Relaxed structures: amorphous B62Al33Zr5 oxide

A learned potential made each cell by melting and quenching, and DFT then relaxed it at 0 K.

A cell of the glass, with its volume free (Al13B25O61Zr2), relaxed in r2SCAN+rVV10:
101
Lattice="10.5306 0 0 0 10.5306 0 0 0 10.5306" pbc="T T T"
Al 4.522 4.216 0.194
O 1.07 5.591 0.205
B 2.719 10.333 0.403
O 3.723 0.758 0.543
O 9.195 7.339 0.543
B 6.332 2.112 0.593
B 7.878 7.661 0.611
O 4.552 7.701 1.034
O 2.793 9.249 1.244
O 7.506 2.642 1.42
B 4.052 1.478 1.632
B 1.325 5.548 1.583
B 4.068 8.827 1.636
O 5.346 2.006 1.711
O 8.684 0.603 1.821
O 7.534 8.385 1.811
O 4.863 4.659 1.915
O 2.624 5.427 1.942
B 8.211 1.753 2.246
O 0.209 5.598 2.376
O 4.834 9.501 2.54
Al 8.704 9.574 2.521
O 3.201 1.862 2.627
B 3.742 5.132 2.655
O 1.073 0.719 2.892
B 1.907 1.794 3.045
Zr 6.407 3.666 3.087
Al 6.221 8.667 3.157
O 10.205 9.347 3.387
B 0.165 6.356 3.526
O 8.142 2.252 3.55
O 1.4 2.96 3.606
B 0.878 10.069 3.584
O 7.483 5.212 3.884
O 3.927 5.215 3.966
O 1.27 6.903 3.995
O 7.631 9.485 3.957
O 9.434 6.704 4.091
O 5.633 7.481 4.322
B 8.169 6.249 4.426
O 5.537 2.683 4.481
O 1.72 9.648 4.527
B 0.724 3.042 4.783
B 5.585 1.465 5.142
O 10.488 4.141 5.093
Al 8.281 1.681 5.237
Al 4.178 6.311 5.244
Al 1.67 8.025 5.239
O 4.428 0.746 5.422
O 7.698 7.16 5.423
Zr 9.052 8.884 5.459
O 9.576 0.514 5.561
O 6.745 1 5.621
B 6.251 7.389 5.638
O 3.384 7.839 5.634
O 0.867 2.041 5.707
B 9.47 4.126 6.047
O 8.618 3.091 6.168
B 0.204 0.979 6.255
O 5.656 6.237 6.261
O 0.208 8.317 6.303
O 5.877 8.629 6.497
B 3.869 0.836 6.643
O 1.372 6.452 6.74
O 3.467 5.425 6.768
O 9.314 5.232 6.85
O 8.068 9.281 7.109
Al 3.854 8.512 7.198
O 3.811 2.068 7.279
B 2.164 5.457 7.256
B 6.744 9.33 7.337
O 0.609 0.418 7.38
O 3.439 10.286 7.36
B 0.853 7.578 7.524
B 4.952 2.587 7.737
O 5.329 3.874 7.775
Al 4.953 5.685 7.839
O 2.049 8.431 7.849
B 8.634 5.223 8.038
O 6.057 1.829 8.228
O 1.75 4.619 8.2
O 7.315 5.193 8.235
Al 1.791 10.122 8.272
O 4.621 7.518 8.417
O 6.22 10.002 8.439
O 0.014 7.41 8.592
Al 6.865 3.535 8.781
B 6.287 0.683 9.056
O 8.441 2.868 9.128
O 9.446 5.015 9.223
B 9.537 3.528 9.503
O 4.865 5.536 9.67
Al 1.616 4.03 9.798
O 1.846 10.437 9.931
O 0.156 3.1 9.999
Al 10.221 6.491 9.97
Al 5.232 7.227 10.06
O 6.952 7.38 10.224
O 5.976 3.277 10.329
O 6.519 0.904 10.365
O 3.043 3.444 10.497

A cell of the glass, with its volume free (Al13B25O61Zr2), relaxed in r2SCAN+rVV10:
101
Lattice="10.6242 0 0 0 10.6242 0 0 0 10.6242" pbc="T T T"
O 9.859 5.33 0.036
O 0.976 3.275 0.256
O 5.774 8.471 0.341
O 4.657 1.336 0.359
B 4.371 4.624 0.486
O 9.091 2.335 0.582
O 3.144 4.022 0.682
O 9.15 7.497 0.766
O 3.146 8.496 0.769
Al 10.307 1.049 0.977
O 6.822 1.92 1.081
O 4.679 5.691 1.216
Al 5.668 7.055 1.346
B 5.461 1.706 1.394
B 8.036 2.252 1.557
O 9.27 10.476 1.642
B 0.82 3.16 1.701
B 8.356 7.533 1.858
B 3.653 8.801 1.984
O 7.229 6.843 2.076
O 0.661 1.906 2.151
O 0.681 4.334 2.365
O 5.007 1.85 2.645
O 4.567 7.915 2.618
O 3.335 9.945 2.619
B 8.897 9.901 2.739
O 8.437 2.436 2.841
O 8.679 8.519 2.886
B 0.328 4.88 3.535
O 9.929 5.839 3.556
B 2.787 10.214 3.84
O 4.531 4.164 3.864
Al 4.026 2.383 3.951
O 8.676 10.487 3.996
O 2.368 2.906 4.178
O 1.706 9.396 4.159
Al 8.713 1.644 4.333
Al 4.975 7.725 4.359
O 3.392 0.558 4.594
B 9.132 5.92 4.625
O 6.398 8.776 4.619
B 5.315 4.779 4.669
O 0.867 4.645 4.768
O 5.695 6.132 4.787
Al 8.552 8.711 4.804
B 2.059 3.895 5.015
O 8.276 6.928 4.973
B 0.604 9.606 4.951
O 0.428 0.275 5.348
O 7.396 2.058 5.332
O 10.283 8.686 5.254
O 5.014 2.072 5.541
O 10.085 2.309 5.51
B 6.251 2.665 5.537
O 8.81 4.859 5.492
O 3.701 7.952 5.469
O 6.213 4.116 5.602
B 6.503 9.426 5.824
B 0.525 1.452 5.935
Al 7.162 5.71 5.88
Al 4.247 0.527 6.23
O 2.647 4.163 6.214
B 2.809 8.474 6.357
O 7.783 9.283 6.386
Al 9.696 3.753 6.518
O 5.601 10.097 6.498
O 2.973 9.827 6.722
O 1.46 1.786 6.897
O 1.755 7.824 6.941
O 7.056 6.241 7.478
O 8.432 3.238 7.629
Al 1.84 3.471 7.558
O 7.463 1.043 7.785
O 0.201 4.124 7.801
O 3.891 1.133 7.938
B 8.459 1.878 7.939
Al 2.29 0.252 7.999
O 0.635 10.31 8.003
Al 7.57 9.95 8.098
Zr 0.253 8.304 8.223
O 9.691 1.565 8.533
B 6.883 6.796 8.67
O 6.914 8.201 8.811
O 9.2 9.776 8.809
B 10.224 0.224 8.961
O 2.542 3.341 9.097
O 9.59 7.01 9.065
O 6.05 10.178 9.298
Al 4.563 0.552 9.494
Zr 9.536 3.677 9.648
O 3.058 10.084 9.562
O 7.616 4.053 9.844
O 6.498 6.12 9.795
O 1.475 8.307 9.761
B 6.184 8.908 9.811
B 6.468 4.706 9.932
O 0.3 0.41 10.165
O 5.268 4.105 10.191
B 2.529 8.99 10.265
B 2.271 3.542 10.387
B 9.52 6.61 10.38

A cell of the glass, with its volume free (Al13B25O61Zr2), relaxed in r2SCAN+rVV10:
101
Lattice="10.7704 0 0 0 10.7704 0 0 0 10.7704" pbc="T T T"
B 9.44 1.339 0.035
Al 8.942 7.279 0.048
O 4.682 3.874 0.09
B 8.106 5.195 0.116
O 5.882 9.846 0.072
O 9.037 10.75 0.142
O 7.047 4.332 0.211
O 2.775 2.518 0.394
O 4.347 8.075 0.472
O 6.732 1.696 0.647
O 1.544 10.617 0.966
O 9.84 2.022 1.177
O 8.623 5.823 1.299
O 8.214 8.286 1.425
Zr 7.298 10.245 1.37
Al 2.275 1.409 1.533
Al 5.52 4.605 1.59
B 6.399 1.948 2.008
O 2.081 7.613 2.043
O 6.106 6.227 2.126
O 3.88 5.343 2.156
Al 1.84 9.34 2.248
B 10.431 1.492 2.261
O 5.944 3.136 2.439
Al 7.717 6.872 2.41
Zr 4.359 7.444 2.364
O 0.931 1.976 2.614
O 6.574 0.79 2.732
B 1.217 6.717 2.675
O 3.542 9.6 2.653
O 6.049 8.799 2.787
O 9.856 0.464 2.938
B 2.866 4.816 2.939
O 1.67 5.481 3.038
O 10.75 7.095 3.026
O 3.163 1.093 3.053
B 3.737 10.655 3.527
O 3.039 3.666 3.583
O 0.925 9.87 3.599
B 10.498 10.391 3.857
Al 2.104 2.322 4.03
B 6.583 9.032 3.996
O 7.793 9.681 3.995
O 8.245 6.774 4.115
O 9.987 4.538 4.221
O 4.134 7.418 4.342
Al 9.986 6.248 4.351
O 4.25 10.556 4.749
B 10.1 3.362 4.777
O 9.831 10.2 5.038
O 9.109 2.496 5.119
O 0.645 2.849 5.084
B 8.465 10.221 5.08
O 6.182 8.358 5.163
B 4.753 7.883 5.425
O 2.299 1.515 5.666
O 7.335 3.95 5.701
Al 7.442 7.121 5.68
O 10.539 6.709 5.943
B 1.053 1.969 6.144
B 8.168 2.94 6.063
O 7.735 10.641 6.13
Al 3.857 0.697 6.194
O 6.373 5.981 6.359
B 6.439 4.636 6.512
O 4.968 1.921 6.582
O 4.357 7.93 6.668
O 8.621 7.853 6.717
B 9.929 7.451 6.88
O 0.379 1.701 7.225
O 8.266 2.441 7.303
O 5.676 4.016 7.439
B 7.911 10.228 7.425
O 3.341 10.545 7.534
B 5.461 2.643 7.607
Al 9.589 1.561 7.992
O 6.909 9.527 7.998
O 10.545 7.892 8.081
O 9.088 10.572 8.09
Al 4.704 7.449 8.267
O 5.701 2.139 8.847
B 7.159 8.455 8.847
B 3.532 10.169 8.763
O 3.67 6.262 8.916
O 6.301 7.439 8.959
O 4.36 9.086 9.124
B 0.361 7.366 9.231
O 1.334 6.464 9.294
B 2.544 5.792 9.436
Al 9.747 9.608 9.541
O 0.595 10.31 9.514
O 8.299 8.517 9.618
O 9.558 1.978 9.656
O 8.626 5.806 9.808
O 2.928 10.695 9.897
O 2.469 4.594 10.131
Al 6.151 2.935 10.284
B 1.638 10.513 10.28
O 10.565 7.963 10.388
B 4.885 9.014 10.474
B 3.301 3.674 10.692

A cell of the glass, with its volume free (Al14B24O61Zr2), relaxed in r2SCAN+rVV10:
101
Lattice="10.5993 0 0 0 10.5993 0 0 0 10.5993" pbc="T T T"
O 3.623 3.241 0.098
Al 8.166 6.874 0.202
B 6.468 3.328 0.407
O 7.374 8.799 0.363
O 10.241 0.489 0.491
O 7.746 2.773 0.625
B 0.321 6.774 0.586
O 9.735 7.353 0.783
O 0.485 4.218 1.004
B 4.191 3.428 1.429
O 5.641 3.51 1.471
O 1.395 6.673 1.486
O 4.443 0.228 1.672
B 7.045 8.486 1.698
O 3.428 8.699 1.67
B 10.306 0.966 1.787
O 7.225 7.05 1.792
O 3.528 4.743 1.854
O 0.51 2.058 1.968
B 0.491 3.442 2.116
B 3.639 9.871 2.28
O 3.816 2.425 2.433
B 4.685 1.291 2.501
O 6.648 9.275 2.636
O 9.573 0.48 2.835
B 1.573 6.862 2.872
O 7.598 5.069 2.998
B 7.164 6.321 3.072
B 3.401 5.113 3.217
O 0.522 3.954 3.369
O 5.556 1.384 3.509
O 2.603 6.187 3.506
O 3.093 10.169 3.51
O 8.428 2.45 3.557
O 0.735 7.597 3.594
B 9.283 1.464 3.762
O 6.719 6.991 4.131
Al 4.703 2.78 4.246
Al 7.761 3.89 4.234
O 4.034 4.412 4.159
Al 6.64 8.726 4.291
O 10.124 1.632 4.927
Al 10.535 3.421 4.881
O 8.081 9.358 5.017
O 6.284 3.468 5.153
O 5.228 9.197 5.214
Al 0.773 7.761 5.326
O 3.745 1.875 5.441
O 9.111 4.385 5.362
B 9.143 8.692 5.415
Zr 3.226 10.131 5.443
O 9.416 7.336 5.512
O 10.351 9.361 5.697
O 2.237 8.554 5.843
O 1.32 3.674 6.049
Al 10.506 0.422 6.23
O 0.709 5.998 6.15
B 1.687 5.044 6.349
O 1.607 0.777 6.382
B 6.106 3.957 6.446
Al 9.473 5.79 6.424
Al 2.476 2.309 6.496
B 5.485 9.11 6.589
O 2.911 5.301 6.759
O 6.485 5.135 6.863
O 6.502 8.419 7.11
O 7.08 1.239 7.22
O 4.555 9.922 7.23
O 5.47 3.03 7.333
O 9.417 0.747 7.537
O 4.627 6.754 7.58
B 3.824 5.723 7.741
Al 6.4 6.741 7.694
B 5.958 1.791 7.762
O 8.328 6.43 7.757
B 8.208 1.037 8.02
O 9.747 4.669 8.062
O 2.938 2.436 8.201
B 8.798 5.47 8.615
O 5.186 1.345 8.813
O 3.865 4.87 8.827
Al 4.381 10.364 8.921
B 1.862 2.603 9.069
Al 4.527 3.231 9.113
O 1.392 3.858 9.223
O 7.932 1.236 9.373
O 1.255 1.497 9.593
O 6.75 7.144 9.553
O 2.91 9.899 9.614
O 6.146 3.623 9.737
O 5.267 9.068 9.835
Al 10.417 4.395 9.907
O 9.767 2.558 10.004
O 8.658 5.332 9.984
O 0.631 6.089 10.006
B 6.398 8.384 10.023
B 0.076 1.469 10.223
B 8.4 2.174 10.223
O 3.356 6.927 10.206
Zr 2.576 5.245 10.585
Al 3.482 8.583 10.55

A cell of the glass, with its volume free (Al13B25O61Zr2), relaxed in r2SCAN+rVV10:
101
Lattice="10.7169 0 0 0 10.7169 0 0 0 10.7169" pbc="T T T"
O 5.456 10.353 0.206
Zr 8.366 2.052 0.33
O 8.598 4.214 0.547
O 4.385 1.537 0.792
O 4.297 3.962 0.796
O 8.642 6.838 1.017
O 10.135 0.986 1.117
B 5.587 0.732 1.195
B 3.789 2.713 1.207
Al 9.877 5.301 1.237
O 0.721 9.893 1.177
O 6.799 1.397 1.315
O 3.069 9.858 1.393
O 4.46 7.65 1.632
B 1.854 9.21 1.615
Al 4.106 5.851 1.807
B 10.702 0.047 1.922
O 2.677 2.704 1.939
B 9.108 7.307 2.235
O 1.742 8.052 2.202
O 10.614 4.005 2.311
O 5.257 0.066 2.538
O 2.486 5.551 2.452
Al 4.342 9.167 2.549
O 10.252 6.579 2.595
O 8.764 2.523 2.65
B 10.011 2.935 2.894
O 5.262 5.444 3.04
O 8.463 8.211 2.996
O 6.036 3.18 3.225
Al 1.296 6.729 3.228
O 10.713 0.004 3.283
B 6.354 10.352 3.321
Zr 1.888 3.807 3.424
O 6.258 8.969 3.386
B 5.969 4.464 3.622
Al 7.355 2.116 3.665
O 0.195 2.326 3.822
B 7.318 8.109 3.797
O 7.255 0.395 3.881
B 0.428 0.968 4.138
O 3.515 9.183 4.055
O 1.133 5.362 4.562
O 3.155 3.119 4.718
O 6.746 4.807 4.803
O 7.183 7.314 4.812
O 2.056 7.438 4.778
B 3.275 8.141 4.839
O 1.19 0.669 5.181
O 7.818 2.685 5.273
B 1.78 6.133 5.638
B 7.288 3.805 5.702
O 4.25 7.618 5.656
B 3.652 2.721 5.917
O 3.044 5.61 6.122
Al 6.947 6.228 6.146
B 4.138 6.382 6.225
B 1.688 0.976 6.408
O 4.777 3.145 6.492
O 2.887 1.745 6.604
O 0.886 6.444 6.671
O 5.279 5.947 6.893
O 7.193 4.366 6.968
O 8.001 7.003 7.289
B 0.761 7.583 7.383
O 10.193 8.052 7.487
O 3.602 9.621 7.473
O 1.215 0.603 7.582
Al 5.496 4.255 7.608
B 9.188 7.199 7.842
O 1.82 8.156 8.042
B 4.61 10.408 8.08
O 5.878 10.039 8.155
B 2.917 8.85 8.366
Al 2.466 1.539 8.51
O 10.39 4.38 8.633
O 1.677 3.09 8.736
O 4.089 0.758 8.833
B 0.37 3.232 9.026
O 4.635 4.124 9.096
O 9.415 6.502 9.095
B 10.326 5.463 9.437
O 8.277 8.758 9.483
O 10.293 10.076 9.511
B 9 9.928 9.614
O 10.351 2.255 9.716
O 7.29 3.112 9.72
O 3.445 8.833 9.7
Al 6.646 9.697 9.684
O 7.061 5.503 9.883
O 8.06 0.222 9.95
O 2.072 0.798 10.149
Al 7.799 7.094 10.099
O 6.183 7.968 10.129
B 7.612 4.339 10.225
Al 0.358 0.695 10.251
B 4.386 4.647 10.271
Al 3.633 0.041 10.565
O 0.238 5.538 10.629
O 4.137 5.977 10.608
Al 4.543 7.701 10.569

A cell of the glass, with its volume free (Al13B25O61Zr2), relaxed in r2SCAN+rVV10:
101
Lattice="10.6506 0 0 0 10.6506 0 0 0 10.6506" pbc="T T T"
O 5.56 9.486 0.025
O 7.851 2.465 0.341
B 8.519 3.594 0.321
O 4.599 5.096 0.38
B 2.861 0.252 0.542
O 9.406 0.057 0.58
O 3.391 3.184 0.936
Al 9.841 8.721 0.928
B 4.613 9.152 0.928
O 9.761 3.907 0.98
B 3.576 4.557 1.106
O 10.194 6.784 1.061
O 6.838 7.033 1.127
O 3.478 9.891 1.204
O 2.185 1.181 1.337
B 2.404 2.485 1.537
B 10.117 0.381 1.685
O 4.772 8.056 1.759
O 2.764 5.248 1.965
B 6.047 7.683 2.041
O 10.113 1.537 2.436
O 1.54 3.192 2.409
O 10.649 9.971 2.352
Al 10.385 3.321 2.547
O 8.881 8.19 2.462
Al 9.82 6.614 2.817
B 1.859 4.637 2.869
B 7.767 8.804 2.95
O 0.455 5.148 3.036
O 7.768 10.167 2.996
O 6.614 8.117 3.218
O 8.456 5.724 3.492
B 7.381 0.546 3.825
O 6.172 1.117 3.845
O 4.293 2.503 3.911
O 9.219 3.501 3.853
Al 10.266 0.334 3.967
B 4.816 1.262 3.974
O 0.214 7.468 4.102
O 4.074 0.119 4.201
B 8.377 4.584 4.171
O 2.33 4.57 4.254
O 1.666 0.438 4.38
B 2.838 10.289 4.434
O 8.434 1.026 4.554
O 2.595 8.997 4.804
O 10.016 9.591 4.995
O 0.035 1.793 5.075
Al 3.365 3.369 5.067
B 0.012 8.454 5.055
B 1.383 1.572 5.197
O 7.605 4.131 5.249
Zr 1.081 5.918 5.29
Al 8.942 2.526 5.385
B 3.48 8.121 5.46
O 4.754 8.439 5.649
O 2.295 2.26 5.858
O 9.949 5.464 5.912
O 2.881 6.927 5.905
O 7.063 6.61 6.045
O 4.165 4.427 6.177
O 0.396 7.988 6.363
Zr 6.12 4.759 6.725
Al 8.587 6.105 6.744
Al 5.882 7.768 6.763
O 6.029 2.625 6.856
O 8.958 2.385 7.089
O 1.632 5.301 7.242
Al 3.415 5.669 7.304
B 10.164 8.326 7.345
O 5.031 6.404 7.446
O 9.016 7.631 7.561
O 0.3 3.455 7.779
B 5.756 1.962 7.887
O 7.892 4.998 7.93
O 6.646 8.889 7.884
B 9.884 2.594 8.054
B 0.721 4.68 8.132
O 10.167 9.363 8.281
O 1.837 9.436 8.447
O 4.18 9.683 8.355
Al 8.239 8.989 8.703
O 5.477 1.249 8.873
O 3.604 4.878 8.898
B 3.018 10.03 8.878
Al 5.792 10.099 9.034
O 5.966 4.52 9.099
B 7.253 5.238 9.218
O 0.262 5.4 9.198
B 0.703 9.303 9.169
O 7.659 10.597 9.209
O 9.823 1.986 9.257
O 7.082 6.635 9.457
B 4.693 4.845 9.671
O 2.82 0.369 9.852
Al 8.572 1.125 10.088
O 8.251 4.788 10.281
O 8.395 8.29 10.387
O 0.526 8.974 10.424
Al 10.004 5.444 10.635
B 7.38 7.326 10.583
